Relaxed structures from a DFT study of Sn on B's site beside Cl on N's site in free-standing monolayer h-BN

They can include metastable forms and reference structures, such as a clean host or a free molecule. Learned potentials proposed many of the starting structures, and made any amorphous part.

A slab (B80ClN80Sn, charge +2, net moment 1 μB), relaxed in r2SCAN+rVV10:
162
Lattice="22.4948 0 0 -11.2474 19.4811 0 0 0 16" pbc="T T F"
Cl -0.001 1.3 6.487
B 1.434 2.216 7.349
B 21.061 2.216 7.352
N -1.267 3.605 7.424
N 1.267 3.605 7.42
B 0 4.331 7.414
N 0 5.754 7.501
B 2.531 4.344 7.576
B 19.965 4.344 7.585
N -2.505 5.77 7.609
N 2.506 5.77 7.597
B -1.254 6.49 7.566
B 1.255 6.49 7.559
B 3.762 6.498 7.646
N -1.25 7.925 7.602
N 1.251 7.925 7.595
B -2.502 8.653 7.645
B 0 8.651 7.602
B 2.503 8.653 7.633
N 0 10.09 7.62
N 2.5 10.093 7.647
B -1.249 10.814 7.633
B 1.25 10.814 7.631
N -1.249 12.256 7.628
N 1.25 12.257 7.63
B -2.498 12.979 7.649
B 0 12.979 7.619
N -2.497 14.422 7.64
N 0 14.422 7.61
N 2.498 14.422 7.642
B -1.247 15.144 7.619
B 1.248 15.144 7.62
N -1.247 16.588 7.619
N 1.248 16.588 7.62
B -2.493 17.31 7.638
B 0 17.311 7.622
B 2.494 17.31 7.639
N -2.491 18.755 7.644
N 0 18.755 7.637
N 2.492 18.755 7.648
B -1.244 19.479 7.647
N 2.526 1.422 7.696
N 5.02 1.44 7.718
N 7.51 1.442 7.674
N 10.002 1.442 7.666
N 12.494 1.442 7.67
N 14.985 1.442 7.684
N 17.475 1.44 7.727
N 19.97 1.422 7.701
B 3.795 2.168 7.703
B 6.272 2.167 7.695
B 8.758 2.166 7.677
B 11.248 2.166 7.678
B 13.738 2.166 7.686
B 16.224 2.167 7.707
B 18.7 2.168 7.711
N 3.762 3.605 7.652
N 6.259 3.609 7.696
N 8.754 3.609 7.696
N 11.248 3.609 7.702
N 13.742 3.609 7.709
N 16.236 3.609 7.711
N 18.734 3.605 7.662
B 5.019 4.335 7.676
B 7.51 4.334 7.701
B 10.002 4.333 7.71
B 12.494 4.333 7.717
B 14.986 4.334 7.717
B 17.476 4.335 7.691
N 5.007 5.773 7.674
N 7.504 5.775 7.713
N 10 5.776 7.733
N 12.496 5.776 7.741
N 14.992 5.775 7.732
N 17.489 5.772 7.694
B 6.259 6.498 7.701
B 8.753 6.499 7.734
B 13.743 6.499 7.749
B 16.237 6.498 7.722
B 18.734 6.498 7.663
N -3.752 7.934 7.675
N 3.754 7.934 7.657
N 6.254 7.939 7.715
N 16.243 7.939 7.737
B 5.004 8.659 7.694
B 7.503 8.664 7.749
B 17.492 8.659 7.714
N -5 10.099 7.724
N -2.499 10.093 7.655
N 5.001 10.099 7.707
B -3.749 10.818 7.689
B 3.75 10.818 7.679
B 6.251 10.823 7.749
N -3.748 12.259 7.687
N 3.749 12.259 7.683
B -4.996 12.981 7.728
B 2.499 12.979 7.65
B 4.997 12.981 7.721
N -4.994 14.423 7.721
N 4.995 14.423 7.717
B -3.745 15.144 7.672
B 3.745 15.144 7.672
N -3.742 16.587 7.66
N 3.743 16.587 7.661
B -4.986 17.308 7.691
B 4.987 17.308 7.693
N -4.979 18.753 7.669
N 4.98 18.753 7.674
B -6.217 19.472 7.703
B -3.733 19.478 7.659
B 1.245 19.479 7.65
B 3.734 19.478 7.666
B 6.218 19.472 7.71
B 11.248 6.5 7.752
N 8.751 7.942 7.758
N 11.248 7.943 7.781
N 13.745 7.942 7.774
B 10 8.665 7.789
B 12.496 8.665 7.797
B 14.993 8.663 7.769
N 7.502 10.105 7.773
N 10 10.108 7.826
N 12.496 10.108 7.833
N 14.994 10.105 7.791
B -6.25 10.823 7.765
B 8.75 10.829 7.819
B 13.746 10.829 7.831
N -6.248 12.265 7.775
N 6.25 12.265 7.763
B -7.497 12.988 7.828
B 7.498 12.988 7.818
N -7.495 14.431 7.838
N 7.497 14.431 7.832
B -6.242 15.143 7.774
B 6.243 15.143 7.769
N -6.236 16.586 7.76
N 6.237 16.586 7.759
B -7.479 17.302 7.838
B 7.48 17.302 7.839
N -7.457 18.748 7.777
N 7.458 18.748 7.781
B 11.248 10.832 7.858
N 8.751 12.274 7.854
N 11.248 12.275 7.911
N 13.745 12.273 7.864
B 10 12.999 7.918
B 12.496 12.998 7.922
B -8.742 15.152 7.926
B 8.743 15.152 7.923
N 10 14.445 7.985
N 12.496 14.445 7.988
N -8.736 16.595 7.956
N 8.737 16.595 7.955
B -8.69 19.44 7.954
B 8.691 19.44 7.958
B 11.248 15.176 8.069
N 11.248 16.626 8.227
B -9.964 17.328 8.196
B 9.965 17.328 8.197
N -9.851 18.756 8.389
N 9.852 18.755 8.392
Sn 0.001 0.302 9.513

A slab (B80ClN80Sn, charge +1), relaxed in r2SCAN+rVV10:
162
Lattice="22.4948 0 0 -11.2474 19.4811 0 0 0 16" pbc="T T F"
Cl 0.001 1.301 6.5
B 1.436 2.217 7.367
B 21.058 2.217 7.368
N -1.267 3.605 7.439
N 1.267 3.605 7.435
B 0 4.332 7.428
N 0 5.754 7.508
B 10.003 0 7.592
B 12.492 0 7.602
N 7.51 1.444 7.639
N 10.002 1.444 7.616
N 12.494 1.444 7.629
B 8.759 2.168 7.637
B 11.248 2.168 7.635
B 2.532 4.346 7.585
B 19.964 4.346 7.6
N -2.505 5.77 7.62
N 2.506 5.771 7.6
B -1.255 6.493 7.57
B 1.255 6.493 7.559
B 3.763 6.5 7.636
N -1.25 7.925 7.593
N 1.251 7.926 7.581
N 3.754 7.935 7.634
B -2.503 8.655 7.63
B 0 8.654 7.584
B 2.504 8.656 7.608
N -2.5 10.093 7.627
N 0 10.091 7.588
N 2.501 10.093 7.608
B -1.25 10.817 7.6
B 1.251 10.817 7.591
B 3.752 10.819 7.631
N -3.748 12.26 7.642
N -1.249 12.257 7.589
N 1.25 12.257 7.584
N 3.749 12.26 7.627
B -2.499 12.981 7.605
B 0 12.98 7.576
B 2.499 12.981 7.599
N -2.498 14.423 7.59
N 0 14.423 7.565
N 2.498 14.423 7.591
B -3.745 15.144 7.618
B -1.248 15.145 7.569
B 1.249 15.145 7.571
B 3.746 15.144 7.621
N -3.743 16.589 7.604
N -1.248 16.589 7.563
N 1.248 16.589 7.569
N 3.743 16.589 7.615
B -4.987 17.308 7.647
B -2.494 17.311 7.58
B 0 17.312 7.567
B 2.494 17.311 7.592
N -4.98 18.755 7.634
N -2.492 18.757 7.588
N 0 18.757 7.58
N 2.492 18.757 7.605
B -3.732 19.479 7.617
B 3.732 19.479 7.638
N 2.527 1.423 7.712
N 5.021 1.442 7.713
N 14.985 1.443 7.666
N 17.474 1.441 7.73
N 19.968 1.423 7.712
B 3.798 2.17 7.71
B 6.273 2.169 7.677
B 13.736 2.168 7.66
B 16.222 2.168 7.704
B 18.698 2.169 7.722
N 3.762 3.607 7.658
N 6.259 3.611 7.681
N 8.754 3.611 7.661
N 11.248 3.612 7.664
N 13.741 3.611 7.688
N 16.236 3.61 7.714
N 18.734 3.607 7.678
B 5.021 4.337 7.67
B 7.512 4.336 7.674
B 10.002 4.336 7.672
B 12.493 4.336 7.688
B 14.984 4.336 7.709
B 17.474 4.337 7.701
N 5.007 5.774 7.662
N 7.504 5.777 7.683
N 10 5.778 7.695
N 12.495 5.778 7.712
N 14.991 5.777 7.722
N 17.489 5.774 7.699
B 6.26 6.501 7.675
B 8.755 6.502 7.696
B 11.248 6.502 7.715
B 13.741 6.502 7.726
B 16.236 6.501 7.716
B 18.733 6.5 7.668
N -3.752 7.935 7.667
N 6.254 7.94 7.678
N 8.752 7.943 7.713
N 11.248 7.944 7.739
N 13.744 7.943 7.744
N 16.242 7.94 7.72
B 5.006 8.662 7.657
B 7.505 8.666 7.702
B 10 8.667 7.74
B 14.991 8.665 7.74
B 17.49 8.661 7.695
N -5.001 10.1 7.691
N 5.002 10.101 7.658
N 7.502 10.107 7.718
B -6.251 10.825 7.724
B -3.751 10.819 7.654
B 6.252 10.825 7.693
N -6.249 12.266 7.725
N 6.25 12.267 7.704
B -4.998 12.982 7.678
B 4.999 12.982 7.664
N -4.995 14.425 7.667
N 4.996 14.425 7.664
B -6.242 15.143 7.726
B 6.243 15.143 7.723
N -6.237 16.587 7.72
N 6.237 16.587 7.724
B 4.987 17.308 7.658
N 4.98 18.755 7.651
B -6.216 19.472 7.688
B 6.216 19.472 7.7
B 12.495 8.667 7.756
N 10 10.11 7.771
N 12.496 10.11 7.786
N 14.994 10.107 7.751
B 8.752 10.831 7.762
B 11.248 10.833 7.806
B 13.744 10.831 7.785
N 8.752 12.275 7.798
N 13.744 12.275 7.815
B -7.498 12.989 7.778
B 7.499 12.989 7.762
N -7.496 14.432 7.791
N 7.497 14.432 7.783
B -7.478 17.301 7.815
B 7.479 17.301 7.816
N -7.456 18.749 7.768
N 7.456 18.749 7.769
N 11.248 12.277 7.86
B 10 12.999 7.867
B 12.496 12.999 7.875
N 10 14.446 7.944
N 12.495 14.446 7.949
B -8.743 15.152 7.889
B 8.744 15.152 7.883
N -8.736 16.596 7.934
N 8.737 16.596 7.93
B 11.248 15.174 8.035
B -8.686 19.438 7.962
B 8.687 19.437 7.958
N 11.248 16.626 8.208
B -9.962 17.325 8.185
B 9.964 17.324 8.181
N -9.846 18.753 8.397
N 9.849 18.752 8.388
Sn -0.002 0.293 9.5

A slab (B80ClN80Sn, charge +1), relaxed in r2SCAN+rVV10:
162
Lattice="22.4948 0 0 -11.2474 19.4811 0 0 0 16" pbc="T T F"
Cl 0.106 1.515 6.626
B 1.4 2.254 7.697
N 2.538 1.442 7.99
B -6.2 19.477 8.047
B 7.526 -0.001 8.102
N 5.028 1.444 8.086
N 7.517 1.445 8.121
B 3.8 2.176 8.092
B 6.278 2.172 8.126
N 1.246 3.601 8.131
B -4.98 17.307 8.127
N -7.443 18.749 8.083
N -4.968 18.754 8.063
N -2.483 18.756 8.146
B 10.009 0 8.209
N 10.007 1.445 8.217
B 8.764 2.171 8.183
N 3.763 3.611 8.16
N 6.263 3.613 8.185
N 8.757 3.614 8.227
B 2.52 4.336 8.235
B 5.021 4.338 8.215
B 7.513 4.338 8.234
B -3.741 15.142 8.225
N -6.234 16.588 8.198
N -3.737 16.586 8.158
N -1.243 16.587 8.236
B -7.475 17.306 8.24
B -2.487 17.31 8.172
B -8.653 19.47 8.21
B 11.25 2.17 8.295
N 11.25 3.614 8.317
B 10.004 4.338 8.29
N 5.008 5.773 8.302
N 7.506 5.779 8.299
N 10.002 5.781 8.335
B 6.26 6.501 8.332
B 8.755 6.504 8.345
N -3.746 12.257 8.339
B -4.995 12.981 8.327
B -2.496 12.978 8.318
N -4.993 14.424 8.267
N -2.494 14.42 8.264
N 0.002 14.42 8.337
B -6.239 15.144 8.279
B -1.244 15.143 8.275
B 0.004 17.311 8.292
N 0.004 18.756 8.278
B 12.492 0 8.364
N 12.494 1.445 8.364
N 13.741 3.613 8.448
B 0.007 4.309 8.445
B 12.494 4.338 8.386
N 2.504 5.761 8.358
N 12.496 5.78 8.402
B 1.253 6.482 8.404
B 3.761 6.493 8.358
B 11.248 6.505 8.385
B 13.741 6.504 8.444
N 1.25 7.918 8.422
N 3.753 7.929 8.407
N 6.255 7.939 8.398
N 8.753 7.945 8.405
N 11.249 7.947 8.424
N 13.745 7.946 8.447
B 0.001 8.646 8.439
B 2.503 8.649 8.423
B 5.005 8.658 8.424
B 7.505 8.666 8.431
B 10.001 8.67 8.441
B 12.496 8.67 8.448
N -4.999 10.098 8.417
N -2.498 10.088 8.413
N 0.001 10.086 8.418
N 2.5 10.089 8.439
N 14.995 10.109 8.441
B -6.249 10.824 8.412
B -3.748 10.816 8.39
B -1.248 10.812 8.396
B 1.251 10.812 8.422
N -6.247 12.267 8.377
N -1.247 12.253 8.356
N 1.25 12.254 8.412
B -7.496 12.991 8.408
B 0.002 12.977 8.367
N -7.494 14.436 8.374
B 1.249 15.143 8.387
N -8.732 16.606 8.439
N 1.249 16.588 8.374
B 13.733 2.17 8.454
B 14.982 4.338 8.514
N 0.001 5.741 8.463
N 14.991 5.778 8.488
B -1.25 6.482 8.521
B 16.236 6.501 8.509
B 18.735 6.494 8.549
N -3.751 7.929 8.487
N -1.248 7.917 8.477
N 16.243 7.94 8.471
B -2.5 8.649 8.461
B 14.993 8.666 8.452
B 17.492 8.659 8.459
N 5.002 10.098 8.469
N 7.503 10.108 8.492
N 10.001 10.113 8.498
N 12.497 10.114 8.477
B 3.751 10.816 8.466
B 6.251 10.823 8.507
B 8.752 10.833 8.529
B 11.249 10.837 8.515
B 13.746 10.834 8.463
N 3.749 12.258 8.489
N 13.746 12.28 8.471
B 2.499 12.978 8.452
B 4.997 12.981 8.546
B 12.498 13.005 8.543
N 2.497 14.422 8.456
B 3.742 15.143 8.533
B -8.739 15.157 8.466
B 2.491 17.311 8.461
N 2.488 18.756 8.459
B 14.97 0 8.568
N 14.977 1.445 8.559
N 16.231 3.613 8.614
N -2.503 5.761 8.586
N 17.488 5.773 8.57
N 6.249 12.265 8.56
N 8.753 12.278 8.599
N 11.25 12.283 8.571
B 7.498 12.988 8.617
B 10.003 13.003 8.632
N 4.993 14.424 8.588
N 12.5 14.457 8.587
N 3.738 16.588 8.553
B 16.209 2.172 8.66
B 17.472 4.339 8.653
B 19.971 4.34 8.72
N 7.494 14.431 8.695
N 10.005 14.453 8.728
B 6.238 15.142 8.68
B 11.256 15.182 8.728
B -9.956 17.331 8.689
B 4.977 17.308 8.67
N -9.811 18.781 8.697
N 4.965 18.756 8.69
N 17.451 1.447 8.817
N -1.24 3.597 8.786
N 18.728 3.612 8.781
B 8.741 15.149 8.776
N 6.228 16.587 8.754
B 6.187 19.478 8.836
B 18.669 2.181 8.914
N 8.729 16.589 8.915
N 11.265 16.644 8.87
B 7.464 17.299 8.899
N 7.422 18.751 8.989
B 21.067 2.253 9.115
B 9.973 17.309 9.051
N 19.917 1.452 9.161
B 8.636 19.444 9.198
N 9.851 18.716 9.344
Sn 0.082 0.551 9.374

A slab (B80ClN80Sn, net moment 1 μB), relaxed in r2SCAN+rVV10:
162
Lattice="22.4948 0 0 -11.2474 19.4811 0 0 0 16" pbc="T T F"
Cl 0.205 1.575 6.324
B 1.375 2.233 7.53
N 2.524 1.446 7.87
B 7.511 -0.001 8.007
N 5.016 1.444 7.992
N 7.51 1.444 8.03
B 3.775 2.169 7.975
B 6.263 2.167 8.033
N 1.252 3.603 7.955
N 3.76 3.612 8.025
N -3.744 16.589 8.05
B -4.993 17.312 8.023
N -7.466 18.755 7.966
N -4.981 18.756 7.972
N -2.491 18.757 8.037
B -6.226 19.477 7.953
B 10.003 -0.001 8.08
N 10.003 1.444 8.098
B 8.756 2.168 8.083
N 6.258 3.611 8.083
N 8.755 3.612 8.129
B 2.51 4.329 8.076
B 5.011 4.333 8.094
B 7.507 4.334 8.134
N -2.498 14.423 8.137
B -3.747 15.147 8.11
B -1.249 15.145 8.13
N -6.244 16.593 8.08
N -1.247 16.589 8.094
B -7.494 17.317 8.105
B -2.495 17.312 8.054
B 0 17.312 8.122
N 0.001 18.756 8.116
B -8.707 19.472 8.074
B 12.494 -0.001 8.168
N 12.496 1.444 8.184
B 11.249 2.167 8.155
B 13.742 2.166 8.247
N 11.25 3.611 8.19
B 0.007 4.3 8.226
B 10.002 4.335 8.182
B 12.498 4.334 8.244
N 2.503 5.763 8.198
N 5.006 5.773 8.172
N 7.504 5.777 8.192
N 10.002 5.778 8.23
B 1.251 6.479 8.233
B 3.755 6.49 8.211
B 6.255 6.497 8.209
B 8.753 6.501 8.236
B -1.249 10.813 8.247
N -3.748 12.26 8.218
N -1.249 12.256 8.211
N 1.249 12.256 8.233
B -4.998 12.986 8.212
B -2.499 12.98 8.187
B 0 12.979 8.203
B 2.498 12.98 8.249
N -7.5 14.441 8.249
N -4.997 14.428 8.154
N 0 14.422 8.169
N 2.497 14.423 8.234
B 1.249 15.145 8.188
B -6.248 15.153 8.16
N 1.248 16.589 8.168
B 2.495 17.311 8.216
N 2.492 18.756 8.215
N 14.987 1.443 8.297
N 13.745 3.611 8.268
B 14.993 4.332 8.32
N 0.003 5.744 8.266
N 12.498 5.778 8.276
N 14.996 5.775 8.325
B -1.245 6.476 8.323
B 11.25 6.502 8.273
B 13.747 6.5 8.309
B 16.246 6.495 8.342
N -3.747 7.927 8.326
N -1.247 7.919 8.305
N 1.25 7.922 8.257
N 3.752 7.931 8.253
N 6.253 7.939 8.263
N 8.752 7.944 8.288
N 11.25 7.945 8.313
N 13.747 7.943 8.326
N 16.247 7.938 8.331
B -2.497 8.647 8.303
B 0.001 8.646 8.274
B 2.501 8.649 8.26
B -4.997 8.656 8.318
B 5.002 8.657 8.271
B 7.503 8.665 8.296
B 10.001 8.669 8.323
B 12.498 8.669 8.334
B 14.997 8.665 8.329
N -4.998 10.099 8.292
N -2.498 10.091 8.271
N 0 10.089 8.259
N 2.5 10.091 8.267
N 5.001 10.099 8.297
N 7.503 10.107 8.337
N 14.996 10.108 8.326
B -6.248 10.827 8.295
B -3.748 10.817 8.261
B 1.25 10.813 8.252
B 3.749 10.817 8.283
B 6.251 10.825 8.329
B 13.747 10.836 8.347
N -6.249 12.27 8.264
N 3.748 12.259 8.284
B -7.499 12.998 8.289
B 4.998 12.983 8.321
N 4.994 14.425 8.329
B 3.745 15.145 8.278
B -8.749 15.173 8.323
N -8.748 16.615 8.277
N 3.741 16.589 8.275
B 3.736 19.479 8.286
B 16.232 2.165 8.376
N 16.242 3.608 8.37
B 17.491 4.327 8.407
N -2.495 5.754 8.369
N 17.496 5.769 8.369
B 18.747 6.485 8.356
N 10.001 10.112 8.369
N 12.498 10.113 8.362
B 8.752 10.835 8.376
B 11.25 10.839 8.388
N 6.249 12.266 8.353
N 8.753 12.278 8.421
N 11.25 12.283 8.433
N 13.745 12.281 8.35
B 7.499 12.992 8.406
B 12.497 13.012 8.409
N 7.495 14.433 8.444
N 12.497 14.458 8.441
B 6.243 15.147 8.402
N 6.234 16.588 8.433
B 4.988 17.31 8.353
N 4.978 18.755 8.356
N 17.474 1.441 8.474
N -1.233 3.577 8.494
N 18.743 3.601 8.485
B 19.996 4.315 8.452
B 10.002 13.009 8.466
N 10.003 14.453 8.543
B 8.744 15.161 8.535
B -9.979 17.371 8.508
N -9.882 18.807 8.503
B 6.218 19.474 8.471
B 18.714 2.162 8.566
B 11.253 15.196 8.564
N 8.732 16.595 8.632
B 7.478 17.307 8.565
N 7.447 18.75 8.604
N 11.258 16.643 8.702
N 19.954 1.436 8.766
B 21.167 2.177 8.755
B 9.972 17.334 8.842
B 8.677 19.444 8.858
N 9.854 18.723 9.154
Sn 0.135 0.511 9.676

A slab (B80ClN80Sn, net moment 1 μB), relaxed in r2SCAN+rVV10:
162
Lattice="22.4948 0 0 -11.2474 19.4811 0 0 0 16" pbc="T T F"
N 10.006 1.444 5.91
N 12.494 1.444 5.933
B 8.762 2.17 5.943
B 11.25 2.17 5.929
N -2.486 18.753 5.935
N 0.003 18.753 5.921
B -1.242 19.479 5.915
B 1.247 19.479 5.936
N 7.52 1.444 5.965
N 14.979 1.444 6.033
B 13.737 2.17 5.988
N 8.757 3.615 5.975
N 11.25 3.615 5.962
N 13.742 3.615 6.018
B 7.511 4.339 6.044
B 10.004 4.34 5.99
B 12.496 4.34 6.01
N 10.002 5.783 6.047
B -1.246 15.14 6.046
N -3.738 16.584 6.039
N -1.244 16.583 5.982
N 1.249 16.584 5.995
B -2.491 17.307 5.979
B 0.003 17.308 5.96
B 2.496 17.308 6.012
N -4.971 18.753 6.048
N 2.491 18.753 5.976
B -3.729 19.478 5.973
B 3.733 19.479 6.037
B 6.282 2.169 6.061
B 16.216 2.17 6.146
N 6.265 3.614 6.086
B 14.987 4.338 6.101
N 7.507 5.781 6.09
N 12.497 5.783 6.066
N 14.992 5.781 6.141
B 8.755 6.506 6.093
B 11.25 6.508 6.086
B 13.744 6.506 6.126
B 0.002 12.973 6.143
N -2.494 14.417 6.092
N 0.002 14.416 6.073
N 2.498 14.418 6.103
B -3.742 15.142 6.098
B 1.25 15.14 6.054
B 3.747 15.142 6.123
N 3.743 16.585 6.081
B -4.985 17.307 6.092
N 4.973 18.754 6.128
N 5.047 1.444 6.168
N 16.233 3.614 6.164
B 5.022 4.336 6.21
N 5.01 5.776 6.22
B 6.259 6.501 6.163
B 16.239 6.501 6.218
N 6.255 7.942 6.193
N 8.753 7.948 6.154
N 13.745 7.948 6.18
N 16.244 7.942 6.237
N 11.25 7.95 6.155
B 5.004 8.657 6.235
B 7.505 8.669 6.191
B 10.002 8.674 6.187
B 12.497 8.674 6.199
B 14.994 8.668 6.224
N 5.002 10.099 6.233
N 7.504 10.111 6.234
B -3.745 10.814 6.248
B 1.251 10.808 6.243
B 3.749 10.814 6.23
B 6.252 10.826 6.239
N -1.246 12.25 6.18
N 1.25 12.25 6.177
N -3.744 12.255 6.202
N 3.749 12.256 6.196
B -4.994 12.982 6.21
B -2.495 12.975 6.158
B 2.499 12.975 6.158
B 4.998 12.982 6.213
N -4.991 14.423 6.171
N 4.995 14.424 6.192
B -6.239 15.147 6.233
N -6.23 16.587 6.208
B 4.988 17.308 6.155
B -6.204 19.475 6.177
N 17.449 1.444 6.271
B 17.475 4.336 6.291
N 17.488 5.776 6.286
B 3.759 6.489 6.308
N -3.749 7.929 6.325
N 3.753 7.929 6.284
B -2.496 8.644 6.34
B 2.5 8.643 6.312
B -4.999 8.657 6.274
N -4.997 10.098 6.26
N -2.495 10.086 6.279
N 0.002 10.081 6.286
N 2.5 10.086 6.261
N 10.002 10.116 6.257
N 12.497 10.116 6.266
N 14.995 10.11 6.258
B -6.247 10.826 6.259
B -1.246 10.808 6.251
B 8.753 10.839 6.275
B 11.249 10.843 6.303
B 13.746 10.839 6.288
N -6.246 12.267 6.257
N 6.251 12.268 6.252
N 8.753 12.282 6.337
N 13.746 12.281 6.339
B -7.496 12.995 6.307
B 7.5 12.996 6.312
N -7.492 14.436 6.323
N 7.496 14.437 6.347
B 6.243 15.148 6.269
N 6.233 16.588 6.269
B 6.205 19.476 6.276
B 3.831 2.171 6.372
N 3.779 3.611 6.354
N 18.717 3.612 6.448
N 2.511 5.76 6.43
B 18.739 6.489 6.362
N -1.246 7.913 6.405
N 1.251 7.912 6.387
B 0.002 8.639 6.365
N 11.249 12.285 6.386
B 10.002 13.013 6.414
B 12.497 13.012 6.411
B -8.739 15.165 6.448
B -7.472 17.307 6.362
B 7.474 17.308 6.436
N -7.43 18.751 6.353
B 18.664 2.171 6.478
B 2.532 4.326 6.509
N -2.507 5.761 6.481
B -1.249 6.471 6.501
B 1.253 6.47 6.476
N 10.001 14.455 6.517
N 12.498 14.455 6.505
B 8.743 15.166 6.477
N -8.725 16.603 6.518
N 7.429 18.752 6.457
B 19.966 4.327 6.582
N 0.002 5.732 6.588
B 11.25 15.195 6.611
N 8.729 16.602 6.57
N 2.625 1.442 6.657
B -8.633 19.449 6.683
N 19.869 1.444 6.774
N -1.284 3.593 6.833
N 1.289 3.59 6.765
B 0.002 4.295 6.762
N 11.251 16.637 6.802
B -9.956 17.343 6.797
B 9.963 17.342 6.837
B 8.634 19.449 6.785
B 1.469 2.191 6.943
N -9.813 18.75 7.012
B 21.025 2.198 7.058
N 9.822 18.746 7.08
Sn 0.018 0.561 7.747
Cl 0.123 0.386 10.09

A slab (B80ClN80Sn, charge +1), relaxed in HSE06:
162
Lattice="22.4557 0 0 -11.2278 19.4472 0 0 0 16" pbc="T T F"
Cl -0.001 1.305 6.492
B 1.435 2.216 7.339
B 21.022 2.215 7.344
N -1.266 3.602 7.417
N 1.267 3.603 7.414
B 0 4.327 7.414
N 0 5.746 7.514
B 2.527 4.339 7.588
B 19.929 4.339 7.589
N -2.502 5.761 7.624
N 2.502 5.761 7.625
B -1.253 6.482 7.585
B 1.253 6.482 7.586
N -1.248 7.912 7.632
N 1.248 7.912 7.633
B 0 8.639 7.641
B 9.986 -0.001 7.693
B 12.47 -0.001 7.692
N 2.522 1.422 7.685
N 5.011 1.439 7.73
N 7.497 1.441 7.713
N 9.984 1.441 7.716
N 12.472 1.441 7.716
N 14.959 1.441 7.712
N 17.445 1.439 7.731
N 19.934 1.422 7.693
B 3.79 2.166 7.707
B 6.262 2.164 7.728
B 8.744 2.164 7.73
B 11.228 2.164 7.733
B 13.712 2.164 7.729
B 16.194 2.164 7.727
B 18.666 2.165 7.71
N 3.755 3.601 7.668
N 6.248 3.604 7.742
N 16.208 3.604 7.74
N 18.701 3.601 7.668
B 5.012 4.329 7.715
B 17.444 4.329 7.714
N 4.997 5.764 7.726
N 17.459 5.764 7.725
B 3.756 6.489 7.692
B 18.7 6.489 7.69
N -3.746 7.921 7.709
N 3.747 7.921 7.71
B -2.499 8.64 7.68
B 2.499 8.64 7.681
N -2.495 10.075 7.699
N 0 10.073 7.669
N 2.496 10.075 7.699
B -3.744 10.8 7.731
B -1.248 10.797 7.685
B 1.248 10.797 7.685
B 3.744 10.8 7.732
N -3.742 12.238 7.731
N -1.247 12.235 7.692
N 1.247 12.235 7.692
N 3.742 12.238 7.73
B -2.494 12.957 7.706
B 0 12.957 7.687
B 2.494 12.957 7.705
N -4.986 14.399 7.744
N -2.493 14.397 7.697
N 0 14.397 7.682
N 2.493 14.397 7.695
N 4.987 14.399 7.743
B -3.738 15.117 7.709
B -1.246 15.118 7.683
B 1.246 15.118 7.682
B 3.738 15.117 7.707
N -3.735 16.559 7.691
N -1.245 16.56 7.676
N 1.245 16.56 7.674
N 3.736 16.559 7.689
B -4.978 17.277 7.705
B -2.489 17.28 7.679
B 0 17.281 7.675
B 2.489 17.28 7.678
B 4.978 17.277 7.704
N -4.971 18.722 7.684
N -2.487 18.723 7.683
N 0 18.724 7.683
N 2.487 18.723 7.681
N 4.971 18.722 7.683
B -6.205 19.438 7.707
B -3.725 19.445 7.69
B 3.726 19.445 7.689
B 6.205 19.438 7.708
N 8.738 3.604 7.761
N 11.228 3.605 7.766
N 13.718 3.604 7.76
B 7.498 4.328 7.765
B 9.985 4.328 7.781
B 12.471 4.328 7.78
B 14.958 4.328 7.762
N 7.491 5.766 7.786
N 9.982 5.767 7.813
N 12.474 5.767 7.812
N 14.965 5.766 7.783
B 6.248 6.489 7.768
B 8.739 6.49 7.814
B 11.228 6.49 7.829
B 13.717 6.49 7.811
B 16.207 6.489 7.765
N 6.242 7.925 7.784
N 8.735 7.928 7.838
N 13.72 7.928 7.834
N 16.214 7.925 7.781
B 4.997 8.646 7.755
B 7.491 8.649 7.821
B 14.965 8.649 7.817
B 17.459 8.646 7.752
N -4.992 10.082 7.762
N 4.992 10.082 7.763
N 7.488 10.088 7.833
N 14.968 10.088 7.83
B -6.24 10.805 7.798
B 6.241 10.805 7.8
N -6.238 12.244 7.799
N 6.238 12.244 7.8
B -7.485 12.965 7.841
B -4.989 12.959 7.758
B 4.989 12.959 7.758
B 7.485 12.965 7.842
N -7.484 14.406 7.838
N 7.484 14.406 7.838
B -6.232 15.116 7.78
B 6.232 15.116 7.78
N -6.226 16.557 7.76
N 6.226 16.557 7.759
B -7.466 17.271 7.827
B 7.466 17.271 7.828
N -7.444 18.716 7.762
N 7.444 18.716 7.766
N 11.228 7.929 7.857
B 9.982 8.651 7.862
B 12.474 8.651 7.859
N 9.982 10.091 7.885
N 12.474 10.091 7.883
B 8.736 10.811 7.869
B 11.228 10.813 7.902
B 13.72 10.811 7.867
N 8.736 12.253 7.885
N 11.228 12.255 7.935
N 13.72 12.253 7.883
B 9.982 12.976 7.935
B 12.474 12.976 7.934
B -8.728 15.125 7.917
B 8.729 15.125 7.918
N -8.722 16.567 7.939
N 8.722 16.567 7.941
B -8.674 19.406 7.94
B 8.673 19.406 7.948
N 9.983 14.421 7.984
N 12.473 14.421 7.984
B 11.228 15.149 8.059
N 11.228 16.6 8.211
B -9.946 17.297 8.177
B 9.945 17.296 8.181
N -9.833 18.724 8.373
N 9.831 18.723 8.385
Sn 0.003 0.273 9.508
